Relaxed structures from a DFT study of these cases:
- bis(ethylbenzene)molybdenum adsorbed on a full inhibitor layer of trimethoxy(propyl)silane (bound by Si(nPr)(OMe)3 → SiC5H13O2* + CH3O*; 1.7 per nm²) on bare TiN(100)
- the reaction Mo(PhEt)2 → C16H19Mo* + H* (by C-H scission, on the surface's metal atoms; Mo(PhEt)2 = bis(ethylbenzene)molybdenum) at a full inhibitor layer of trimethoxy(propyl)silane (bound by Si(nPr)(OMe)3 → SiC5H13O2* + CH3O*; 1.7 per nm²) on bare TiN(100)
- the reaction Mo(PhEt)2 → Mo(PhEt)* + PhEt* (Mo(PhEt)2 = bis(ethylbenzene)molybdenum) at a full inhibitor layer of trimethoxy(propyl)silane (bound by Si(nPr)(OMe)3 → SiC5H13O2* + CH3O*; 1.7 per nm²) on bare TiN(100)
- the reaction [CH3O]* + Mo(PhEt)2 → [CH3O]Mo(PhEt)* + PhEt (Mo(PhEt)2 = bis(ethylbenzene)molybdenum) at a full inhibitor layer of trimethoxy(propyl)silane (bound by Si(nPr)(OMe)3 → SiC5H13O2* + CH3O*; 1.7 per nm²) on bare TiN(100)
- bis(ethylbenzene)molybdenum adsorbed on a full inhibitor layer of trimethoxy(propyl)silane (bound by Si(nPr)(OMe)3 → SiC5H13O2* + CH3O*; 1.7 per nm²), less one molecule per cell, on bare TiN(100)
- the reaction Mo(PhEt)2 → C16H19Mo* + H* (by C-H scission, on the surface's metal atoms; Mo(PhEt)2 = bis(ethylbenzene)molybdenum) at a full inhibitor layer of trimethoxy(propyl)silane (bound by Si(nPr)(OMe)3 → SiC5H13O2* + CH3O*; 1.7 per nm²), less one molecule per cell, on bare TiN(100)
- the reaction Mo(PhEt)2 → Mo(PhEt)* + PhEt* (Mo(PhEt)2 = bis(ethylbenzene)molybdenum) at a full inhibitor layer of trimethoxy(propyl)silane (bound by Si(nPr)(OMe)3 → SiC5H13O2* + CH3O*; 1.7 per nm²), less one molecule per cell, on bare TiN(100)
- the reaction [CH3O]* + Mo(PhEt)2 → [CH3O]Mo(PhEt)* + PhEt (Mo(PhEt)2 = bis(ethylbenzene)molybdenum) at a full inhibitor layer of trimethoxy(propyl)silane (bound by Si(nPr)(OMe)3 → SiC5H13O2* + CH3O*; 1.7 per nm²), less one molecule per cell, on bare TiN(100)

They can include metastable forms and reference structures, such as a clean host or a free molecule. Learned potentials proposed many of the starting structures, and made any amorphous part.

A slab (C18H48N80O9Si3Ti80), relaxed in r2SCAN+rVV10 with the first 80 atoms held:
238
Lattice="13.3585 0 0 0 13.3585 0 0 0 25" pbc="T T F"
N 0 0 6
N 6.679 0 6
Ti 4.676 0.668 6
Ti 11.355 0.668 6
N 2.672 1.336 6
N 9.351 1.336 6
Ti 0.668 2.004 6
Ti 7.347 2.004 6
N 5.343 2.672 6
N 12.023 2.672 6
Ti 3.34 3.34 6
Ti 10.019 3.34 6
N 1.336 4.008 6
N 8.015 4.008 6
Ti 6.011 4.676 6
Ti 12.691 4.676 6
N 4.008 5.343 6
N 10.687 5.343 6
Ti 2.004 6.011 6
Ti 8.683 6.011 6
N 0 6.679 6
N 6.679 6.679 6
Ti 4.676 7.347 6
Ti 11.355 7.347 6
N 2.672 8.015 6
N 9.351 8.015 6
Ti 0.668 8.683 6
Ti 7.347 8.683 6
N 5.343 9.351 6
N 12.023 9.351 6
Ti 3.34 10.019 6
Ti 10.019 10.019 6
N 1.336 10.687 6
N 8.015 10.687 6
Ti 6.011 11.355 6
Ti 12.691 11.355 6
N 4.008 12.023 6
N 10.687 12.023 6
Ti 2.004 12.691 6
Ti 8.683 12.691 6
Ti 0 0 8.112
Ti 6.679 0 8.112
N 4.676 0.668 8.112
N 11.355 0.668 8.112
Ti 2.672 1.336 8.112
Ti 9.351 1.336 8.112
N 0.668 2.004 8.112
N 7.347 2.004 8.112
Ti 5.343 2.672 8.112
Ti 12.023 2.672 8.112
N 3.34 3.34 8.112
N 10.019 3.34 8.112
Ti 1.336 4.008 8.112
Ti 8.015 4.008 8.112
N 6.011 4.676 8.112
N 12.691 4.676 8.112
Ti 4.008 5.343 8.112
Ti 10.687 5.343 8.112
N 2.004 6.011 8.112
N 8.683 6.011 8.112
Ti 0 6.679 8.112
Ti 6.679 6.679 8.112
N 4.676 7.347 8.112
N 11.355 7.347 8.112
Ti 2.672 8.015 8.112
Ti 9.351 8.015 8.112
N 0.668 8.683 8.112
N 7.347 8.683 8.112
Ti 5.343 9.351 8.112
Ti 12.023 9.351 8.112
N 3.34 10.019 8.112
N 10.019 10.019 8.112
Ti 1.336 10.687 8.112
Ti 8.015 10.687 8.112
N 6.011 11.355 8.112
N 12.691 11.355 8.112
Ti 4.008 12.023 8.112
Ti 10.687 12.023 8.112
N 2.004 12.691 8.112
N 8.683 12.691 8.112
N 6.683 0.002 10.233
Ti 11.348 0.645 10.198
Ti 4.659 0.694 10.23
N 9.348 1.336 10.234
Ti 0.699 1.996 10.198
Ti 7.34 1.994 10.188
N 12.037 2.666 10.234
Ti 3.349 3.327 10.225
Ti 10.019 3.336 10.224
N 1.339 4.009 10.233
N 8.002 3.999 10.239
Ti 5.976 4.669 10.214
Ti 12.692 4.696 10.218
N 10.69 5.35 10.232
Ti 2.024 6.023 10.242
Ti 8.689 6.004 10.224
N 0.006 6.674 10.233
N 6.672 6.676 10.23
Ti 4.657 7.347 10.222
Ti 11.363 7.354 10.193
N 2.668 8.02 10.247
N 9.354 8.02 10.24
Ti 0.657 8.664 10.244
Ti 7.332 8.688 10.228
N 12.021 9.347 10.238
N 5.338 9.351 10.244
Ti 3.343 10.002 10.187
Ti 10.043 10.038 10.208
N 1.334 10.691 10.234
N 8.02 10.687 10.229
Ti 12.665 11.345 10.223
Ti 6.007 11.367 10.231
N 4.004 12.021 10.225
Ti 2.018 12.716 10.202
Ti 8.708 12.688 10.208
N 0.002 13.357 10.23
N 2.671 1.342 10.265
N 5.347 2.673 10.252
N 4.004 5.34 10.267
N 10.688 12.025 10.258
Ti 9.457 1.317 12.215
Ti 12.046 2.686 12.208
Ti 1.355 4.003 12.218
Ti 8.041 4.092 12.218
Ti 10.658 5.25 12.213
Ti 6.665 6.659 12.215
Ti 9.24 8.024 12.221
Ti 1.265 10.714 12.198
Ti 8.045 10.701 12.21
Ti 4.011 12.116 12.195
Ti 13.345 13.355 12.215
N 0.655 2.005 12.344
Ti 5.223 2.712 12.292
N 6.03 4.669 12.319
Ti 0.086 6.632 12.271
N 4.678 7.365 12.326
Ti 2.628 7.918 12.292
Ti 5.478 9.345 12.289
Ti 12.04 9.471 12.28
N 10.008 10.01 12.33
N 1.996 12.683 12.332
N 8.687 12.699 12.327
Ti 6.668 13.229 12.26
N 4.674 0.669 12.353
N 11.369 0.687 12.351
N 3.327 3.335 12.35
N 10.028 3.329 12.397
N 12.687 4.66 12.372
N 2.002 5.992 12.415
N 8.678 6.007 12.407
N 0.653 8.693 12.351
N 7.357 8.683 12.414
N 6.01 11.349 12.375
N 12.704 11.372 12.389
Ti 2.626 1.31 12.525
Ti 4.016 5.37 12.486
Ti 10.677 12.026 12.517
N 7.411 2.022 12.691
N 11.293 7.318 12.671
N 3.313 10.07 12.668
Si 7.115 1.769 14.337
Si 11.629 7.458 14.323
Si 3.439 9.845 14.343
O 6.725 0.139 14.444
O 2.583 1.333 14.428
O 4.227 5.41 14.399
O 10.601 12.004 14.409
O 11.872 9.093 14.502
O 5.728 2.627 14.616
O 13.122 6.733 14.566
H 5.743 6.798 14.613
O 2.653 8.4 14.571
O 5.066 9.565 14.565
H 9.233 10.517 14.834
H 2.969 12.17 14.785
H 2.102 3.255 15.01
H 9.386 3.802 14.961
H 6.192 5.111 14.968
C 5.37 5.842 15.04
H 8.649 7.897 15.044
H 4.754 0.077 15.091
H 0.763 2.081 15.067
H 12.604 4.787 15.13
H 0.974 5.187 15.125
H 5.662 11.901 15.11
C 1.847 2.2 15.223
C 9.582 11.501 15.201
H 8.711 12.174 15.227
H 9.264 1.32 15.317
H 10.091 5.846 15.332
H 1.657 11.176 15.254
C 5.721 12.97 15.304
C 13.338 5.565 15.36
H 2.697 6.552 15.436
H 12.476 10.801 15.423
C 2.749 11.258 15.358
H 0.305 9.448 15.462
C 12.61 9.725 15.543
H 6.862 9.862 15.502
C 8.441 1.988 15.619
C 10.454 6.838 15.625
H 4.343 3.63 15.72
C 2.643 7.592 15.747
C 5.89 9.409 15.711
C 5.038 2.805 15.858
C 8.984 3.388 15.894
C 9.263 7.746 15.944
H 6.033 8.349 15.922
H 4.484 1.904 16.116
H 5.187 6.03 16.112
H 8.165 4.051 16.197
H 9.628 8.738 16.226
H 9.926 11.352 16.237
H 2.054 2.028 16.291
H 1.733 7.79 16.319
H 13.291 5.819 16.423
H 3.516 7.805 16.371
H 5.996 13.139 16.351
H 11.032 6.678 16.546
H 12.224 9.415 16.521
H 8.06 1.545 16.551
H 10.92 2.766 16.643
H 5.756 3.048 16.648
H 5.446 9.895 16.583
H 7.887 6.264 16.733
C 3.079 11.533 16.831
C 10.073 3.381 16.961
H 4.158 11.647 16.962
C 8.394 7.174 17.059
H 2.647 12.505 17.09
H 10.443 4.387 17.171
H 7.633 7.884 17.388
H 3.05 9.52 17.659
H 1.486 10.327 17.673
C 2.56 10.484 17.804
H 9.695 2.962 17.898
H 9.005 6.92 17.93
H 2.728 10.787 18.839

A slab (C34H68MoN80O9Si3Ti80), relaxed in r2SCAN+rVV10 with the first 80 atoms held:
275
Lattice="13.3585 0 0 0 13.3585 0 0 0 30" pbc="T T F"
N 0 0 6
N 6.679 0 6
Ti 4.676 0.668 6
Ti 11.355 0.668 6
N 2.672 1.336 6
N 9.351 1.336 6
Ti 0.668 2.004 6
Ti 7.347 2.004 6
N 5.343 2.672 6
N 12.023 2.672 6
Ti 3.34 3.34 6
Ti 10.019 3.34 6
N 1.336 4.008 6
N 8.015 4.008 6
Ti 6.011 4.676 6
Ti 12.691 4.676 6
N 4.008 5.343 6
N 10.687 5.343 6
Ti 2.004 6.011 6
Ti 8.683 6.011 6
N 0 6.679 6
N 6.679 6.679 6
Ti 4.676 7.347 6
Ti 11.355 7.347 6
N 2.672 8.015 6
N 9.351 8.015 6
Ti 0.668 8.683 6
Ti 7.347 8.683 6
N 5.343 9.351 6
N 12.023 9.351 6
Ti 3.34 10.019 6
Ti 10.019 10.019 6
N 1.336 10.687 6
N 8.015 10.687 6
Ti 6.011 11.355 6
Ti 12.691 11.355 6
N 4.008 12.023 6
N 10.687 12.023 6
Ti 2.004 12.691 6
Ti 8.683 12.691 6
Ti 0 0 8.112
Ti 6.679 0 8.112
N 4.676 0.668 8.112
N 11.355 0.668 8.112
Ti 2.672 1.336 8.112
Ti 9.351 1.336 8.112
N 0.668 2.004 8.112
N 7.347 2.004 8.112
Ti 5.343 2.672 8.112
Ti 12.023 2.672 8.112
N 3.34 3.34 8.112
N 10.019 3.34 8.112
Ti 1.336 4.008 8.112
Ti 8.015 4.008 8.112
N 6.011 4.676 8.112
N 12.691 4.676 8.112
Ti 4.008 5.343 8.112
Ti 10.687 5.343 8.112
N 2.004 6.011 8.112
N 8.683 6.011 8.112
Ti 0 6.679 8.112
Ti 6.679 6.679 8.112
N 4.676 7.347 8.112
N 11.355 7.347 8.112
Ti 2.672 8.015 8.112
Ti 9.351 8.015 8.112
N 0.668 8.683 8.112
N 7.347 8.683 8.112
Ti 5.343 9.351 8.112
Ti 12.023 9.351 8.112
N 3.34 10.019 8.112
N 10.019 10.019 8.112
Ti 1.336 10.687 8.112
Ti 8.015 10.687 8.112
N 6.011 11.355 8.112
N 12.691 11.355 8.112
Ti 4.008 12.023 8.112
Ti 10.687 12.023 8.112
N 2.004 12.691 8.112
N 8.683 12.691 8.112
N 6.68 0.002 10.225
Ti 11.354 0.649 10.211
Ti 4.659 0.692 10.224
N 9.35 1.334 10.237
Ti 0.695 1.989 10.199
Ti 7.341 1.996 10.198
N 5.346 2.674 10.246
N 12.037 2.666 10.23
Ti 3.346 3.331 10.218
Ti 10.02 3.334 10.226
N 1.337 4.008 10.231
N 8.003 4.001 10.238
Ti 5.976 4.67 10.207
Ti 12.69 4.691 10.222
N 10.691 5.348 10.233
Ti 2.022 6.024 10.239
Ti 8.691 6.004 10.221
N 0.005 6.672 10.234
N 6.674 6.677 10.228
Ti 4.657 7.346 10.217
Ti 11.365 7.352 10.19
N 2.667 8.02 10.245
N 9.355 8.018 10.238
Ti 0.654 8.665 10.246
Ti 7.335 8.692 10.228
N 12.02 9.348 10.248
N 5.339 9.351 10.235
Ti 3.341 10.002 10.188
Ti 10.042 10.031 10.221
N 1.335 10.689 10.24
N 8.024 10.687 10.227
Ti 12.67 11.346 10.248
Ti 6.011 11.363 10.228
N 4.002 12.021 10.226
Ti 2.008 12.716 10.208
Ti 8.701 12.689 10.213
N -0.001 13.355 10.226
N 2.67 1.341 10.261
N 4.004 5.342 10.262
N 10.688 12.025 10.267
Ti 9.455 1.321 12.222
Ti 12.044 2.68 12.215
Ti 1.355 4.003 12.217
Ti 8.041 4.092 12.216
Ti 10.657 5.245 12.214
Ti 6.665 6.657 12.209
Ti 9.243 8.025 12.222
Ti 1.259 10.714 12.212
Ti 8.048 10.702 12.218
Ti 4.009 12.115 12.195
Ti 6.671 13.229 12.25
Ti 13.339 13.352 12.234
N 4.673 0.671 12.336
N 0.661 2.007 12.316
Ti 5.224 2.72 12.279
N 3.331 3.345 12.328
N 6.03 4.671 12.313
Ti 0.086 6.625 12.274
N 4.68 7.363 12.311
Ti 2.627 7.912 12.287
Ti 5.485 9.344 12.276
Ti 12.036 9.47 12.299
N 2.003 12.687 12.348
N 8.684 12.707 12.327
N 11.364 0.685 12.352
N 10.024 3.328 12.405
N 12.688 4.656 12.37
N 2.002 5.989 12.412
N 8.678 6.006 12.402
N 0.652 8.688 12.357
N 7.359 8.679 12.411
N 10.011 10.01 12.351
N 6.01 11.35 12.371
N 12.696 11.368 12.424
Ti 10.678 12.035 12.425
Ti 2.634 1.318 12.521
Ti 4.019 5.372 12.483
N 7.396 2.019 12.664
N 11.291 7.305 12.674
N 3.318 10.061 12.658
Si 7.099 1.766 14.31
Si 11.625 7.417 14.329
Si 3.491 9.801 14.325
O 6.675 0.145 14.432
H 0.344 0.16 14.392
O 2.632 1.476 14.399
O 4.24 5.432 14.391
O 2.687 8.365 14.545
O 11.868 9.051 14.529
O 5.113 9.479 14.505
H 12.06 2.147 14.588
O 5.733 2.649 14.612
O 13.118 6.697 14.568
H 8.387 11.728 14.608
O 10.429 12.124 14.61
H 5.626 6.939 14.672
H 1.069 2.771 14.775
H 8.616 7.607 14.838
H 2.999 12.106 14.834
H 2.704 3.471 14.93
H 6.239 5.275 14.884
H 9.462 10.309 14.852
H 4.668 0.28 14.979
C 5.36 5.926 15.033
H 5.401 12.017 14.96
C 2.102 2.566 15.094
H 12.61 4.744 15.134
H 0.974 5.157 15.149
C 9.323 11.373 15.071
C 5.567 13.061 15.214
C 13.178 0.406 15.318
H 6.854 8.815 15.314
H 0.382 9.388 15.326
H 1.753 11.043 15.329
H 9.782 3.603 15.448
C 13.333 5.529 15.37
H 10.207 5.727 15.385
H 2.647 6.522 15.42
C 2.842 11.174 15.395
H 9.232 1.371 15.455
C 12.348 1.549 15.459
H 8.139 4.184 15.478
C 8.355 2.016 15.637
C 10.45 6.771 15.622
C 6.054 9.508 15.566
C 12.693 9.606 15.551
H 12.516 10.684 15.574
C 2.637 7.565 15.726
H 6.484 10.506 15.677
H 4.543 3.757 15.844
C 9.156 7.572 15.796
C 5.168 2.873 15.909
C 8.814 3.448 15.934
H 9.397 8.609 16.048
H 5.2 6.012 16.121
H 4.556 2.022 16.208
H 2.056 2.358 16.172
H 9.194 11.486 16.157
Mo 11.32 13.179 16.21
H 3.518 7.742 16.348
H 1.734 7.805 16.292
H 5.809 13.142 16.277
H 13.271 5.787 16.431
H 0.68 12.065 16.382
H 7.887 1.579 16.53
H 5.59 9.205 16.509
H 12.433 9.178 16.525
C 0.099 12.971 16.47
H 5.966 3.035 16.64
H 7.9 5.987 16.574
H 10.99 6.733 16.58
C 11.854 1.921 16.743
H 11.224 2.796 16.847
C 8.236 6.983 16.858
C 3.235 11.41 16.859
H 7.347 7.595 17.011
H 4.325 11.42 16.957
H 2.897 12.414 17.137
C 8.91 3.705 17.435
C 12.975 0.002 17.747
H 9.481 4.604 17.672
H 3.049 9.401 17.686
H 1.563 10.347 17.742
H 8.753 6.899 17.819
C 2.652 10.405 17.842
C 12.177 1.159 17.899
H 9.392 2.859 17.924
H 7.915 3.817 17.876
H 10.475 8.657 18.084
H 6.32 11.132 18.106
H 7.114 0.118 18.182
C 7.374 11.343 18.247
C 7.819 12.659 18.283
H 7.92 9.271 18.384
C 8.276 10.296 18.407
C 9.169 12.927 18.499
H 9.517 0.589 18.581
C 9.631 10.544 18.625
H 13.18 12.734 18.612
C 10.068 11.872 18.678
H 11.615 9.792 18.793
C 10.592 9.413 18.869
H 2.873 10.692 18.872
H 11.103 12.08 18.911
H 10.86 2.214 19.224
C 11.782 1.626 19.271
H 13.082 3.362 19.283
H 11.575 0.77 19.922
C 12.88 2.485 19.902
H 0.452 1.919 19.983
C 10.385 8.753 20.233
H 9.375 8.349 20.322
H 11.091 7.935 20.386
H 12.597 2.826 20.901
H 10.523 9.478 21.037

A slab (C26H58MoN80O9Si3Ti80), relaxed in r2SCAN+rVV10 with the first 80 atoms held:
257
Lattice="13.3585 0 0 0 13.3585 0 0 0 30" pbc="T T F"
N 0 0 6
N 6.679 0 6
Ti 4.676 0.668 6
Ti 11.355 0.668 6
N 2.672 1.336 6
N 9.351 1.336 6
Ti 0.668 2.004 6
Ti 7.347 2.004 6
N 5.343 2.672 6
N 12.023 2.672 6
Ti 3.34 3.34 6
Ti 10.019 3.34 6
N 1.336 4.008 6
N 8.015 4.008 6
Ti 6.011 4.676 6
Ti 12.691 4.676 6
N 4.008 5.343 6
N 10.687 5.343 6
Ti 2.004 6.011 6
Ti 8.683 6.011 6
N 0 6.679 6
N 6.679 6.679 6
Ti 4.676 7.347 6
Ti 11.355 7.347 6
N 2.672 8.015 6
N 9.351 8.015 6
Ti 0.668 8.683 6
Ti 7.347 8.683 6
N 5.343 9.351 6
N 12.023 9.351 6
Ti 3.34 10.019 6
Ti 10.019 10.019 6
N 1.336 10.687 6
N 8.015 10.687 6
Ti 6.011 11.355 6
Ti 12.691 11.355 6
N 4.008 12.023 6
N 10.687 12.023 6
Ti 2.004 12.691 6
Ti 8.683 12.691 6
Ti 0 0 8.112
Ti 6.679 0 8.112
N 4.676 0.668 8.112
N 11.355 0.668 8.112
Ti 2.672 1.336 8.112
Ti 9.351 1.336 8.112
N 0.668 2.004 8.112
N 7.347 2.004 8.112
Ti 5.343 2.672 8.112
Ti 12.023 2.672 8.112
N 3.34 3.34 8.112
N 10.019 3.34 8.112
Ti 1.336 4.008 8.112
Ti 8.015 4.008 8.112
N 6.011 4.676 8.112
N 12.691 4.676 8.112
Ti 4.008 5.343 8.112
Ti 10.687 5.343 8.112
N 2.004 6.011 8.112
N 8.683 6.011 8.112
Ti 0 6.679 8.112
Ti 6.679 6.679 8.112
N 4.676 7.347 8.112
N 11.355 7.347 8.112
Ti 2.672 8.015 8.112
Ti 9.351 8.015 8.112
N 0.668 8.683 8.112
N 7.347 8.683 8.112
Ti 5.343 9.351 8.112
Ti 12.023 9.351 8.112
N 3.34 10.019 8.112
N 10.019 10.019 8.112
Ti 1.336 10.687 8.112
Ti 8.015 10.687 8.112
N 6.011 11.355 8.112
N 12.691 11.355 8.112
Ti 4.008 12.023 8.112
Ti 10.687 12.023 8.112
N 2.004 12.691 8.112
N 8.683 12.691 8.112
N 6.681 0.005 10.231
Ti 4.668 0.692 10.22
Ti 0.678 1.988 10.211
Ti 7.342 2.001 10.186
N 5.345 2.679 10.235
Ti 3.343 3.34 10.204
Ti 10.028 3.326 10.221
N 1.335 4.008 10.227
N 8.006 4.002 10.236
Ti 5.977 4.679 10.201
Ti 12.692 4.679 10.23
N 10.692 5.343 10.238
Ti 2.021 6.027 10.239
Ti 8.69 6.003 10.219
N 0.005 6.668 10.237
N 6.673 6.679 10.225
Ti 11.366 7.347 10.193
Ti 4.658 7.352 10.217
N 2.668 8.022 10.245
N 9.353 8.014 10.236
Ti 0.656 8.665 10.243
Ti 7.328 8.687 10.225
N 12.024 9.348 10.23
N 5.338 9.354 10.235
Ti 3.346 10.003 10.177
Ti 10.04 10.019 10.197
N 1.339 10.688 10.237
N 8.018 10.688 10.22
Ti 6.004 11.367 10.226
Ti 12.676 11.355 10.228
N 4.003 12.022 10.227
N 10.683 12.021 10.248
Ti 2.012 12.714 10.209
Ti 8.698 12.7 10.207
Ti 11.353 0.65 10.3
N 2.672 1.346 10.258
N 9.352 1.335 10.261
N 12.031 2.656 10.279
N 4.005 5.349 10.254
N 0 13.357 10.261
Ti 1.359 4.009 12.216
Ti 8.039 4.099 12.214
Ti 10.657 5.247 12.219
Ti 6.669 6.661 12.21
Ti 9.239 8.027 12.215
Ti 1.273 10.706 12.206
Ti 8.031 10.696 12.199
Ti 4.013 12.119 12.197
N 4.689 0.675 12.327
Ti 9.389 1.349 12.263
N 0.681 2.011 12.308
Ti 5.233 2.736 12.263
Ti 12.038 2.675 12.325
N 3.347 3.372 12.28
N 6.029 4.681 12.306
Ti 0.084 6.628 12.275
N 4.681 7.372 12.31
Ti 2.626 7.919 12.288
Ti 5.483 9.35 12.277
Ti 12.047 9.455 12.268
N 10.001 9.989 12.303
N 8.666 12.691 12.322
Ti 6.667 13.235 12.263
Ti 0.041 13.348 12.318
N 11.345 0.654 12.404
N 10.01 3.342 12.394
N 12.686 4.654 12.393
N 2.002 5.996 12.409
N 8.679 6.01 12.405
N 0.657 8.689 12.355
N 7.356 8.682 12.414
N 12.708 11.34 12.375
N 6.009 11.355 12.371
Ti 10.648 11.993 12.402
N 2.013 12.694 12.381
Ti 2.681 1.334 12.451
Ti 4.02 5.383 12.46
N 7.381 2.041 12.692
N 11.288 7.309 12.67
N 3.324 10.065 12.679
O 2.809 1.653 14.346
Si 7.032 1.839 14.337
Si 11.609 7.47 14.322
Si 3.489 9.813 14.344
H 1.426 3.19 14.434
O 4.239 5.449 14.376
O 10.514 11.89 14.372
O 6.689 0.198 14.466
Mo 11.52 0.395 14.513
O 11.88 9.104 14.471
O 5.122 9.556 14.53
O 5.625 2.667 14.606
H 6.274 5.724 14.639
O 13.097 6.756 14.594
O 2.713 8.363 14.564
H 1.07 1.039 14.657
H 8.96 10.616 14.746
H 3.098 3.659 14.765
H 5.255 7.175 14.812
H 3.03 12.109 14.847
C 2.376 2.856 14.898
H 12.915 3.082 14.893
C 5.289 6.095 14.997
H 4.708 0.25 15.099
H 8.849 8.376 15.113
C 9.402 11.546 15.141
H 5.508 12.015 15.067
H 8.64 12.334 15.135
C 0.14 1.001 15.199
H 0.831 5.129 15.184
H 9.25 4.066 15.253
H 9.828 6.082 15.316
H 0.376 9.409 15.318
H 1.74 11.081 15.321
C 5.639 13.069 15.302
C 12.673 2.141 15.367
H 12.437 4.955 15.416
H 6.723 8.631 15.382
H 12.563 10.77 15.394
C 2.828 11.187 15.41
H 9.103 1.719 15.547
C 13.278 5.649 15.476
H 2.626 6.53 15.452
C 12.691 9.693 15.478
H 7.572 4.366 15.631
C 10.393 6.961 15.644
C 6.01 9.416 15.627
C 8.173 2.274 15.704
C 2.591 7.576 15.748
H 6.557 10.35 15.788
H 0.5 12.307 15.785
C 5.133 2.913 15.929
C 8.439 3.765 15.928
H 4.629 3.873 15.925
C 13.189 13.145 15.884
H 2.139 2.743 15.967
C 9.43 8.099 16.004
C 11.447 2.003 16.072
H 5.283 5.938 16.089
H 4.429 2.131 16.211
H 10.792 2.858 16.152
H 1.651 7.813 16.249
H 9.703 11.347 16.18
H 10.004 8.992 16.26
H 3.425 7.767 16.429
H 5.917 13.179 16.355
H 0.021 6.003 16.506
H 10.944 6.651 16.541
H 5.477 9.143 16.541
H 12.374 9.357 16.472
H 7.709 1.832 16.596
H 5.958 2.94 16.642
C 12.048 13.077 16.691
C 11.147 0.799 16.796
H 7.784 6.971 16.873
C 3.191 11.411 16.885
H 4.268 11.296 17.038
C 8.483 7.764 17.148
H 2.96 12.453 17.133
H 11.778 12.139 17.17
C 8.787 4.106 17.375
H 7.901 8.639 17.448
H 8.986 5.169 17.5
H 9.285 1.408 17.69
H 9.664 3.561 17.726
H 2.676 9.452 17.692
H 1.357 10.621 17.718
C 2.437 10.505 17.849
C 10.092 0.705 17.864
H 9.647 13.062 17.853
H 7.955 3.844 18.037
H 9.041 7.428 18.026
H 2.673 10.749 18.886
C 10.692 0.979 19.247
H 11.134 1.977 19.281
H 11.482 0.263 19.48
H 9.929 0.917 20.027
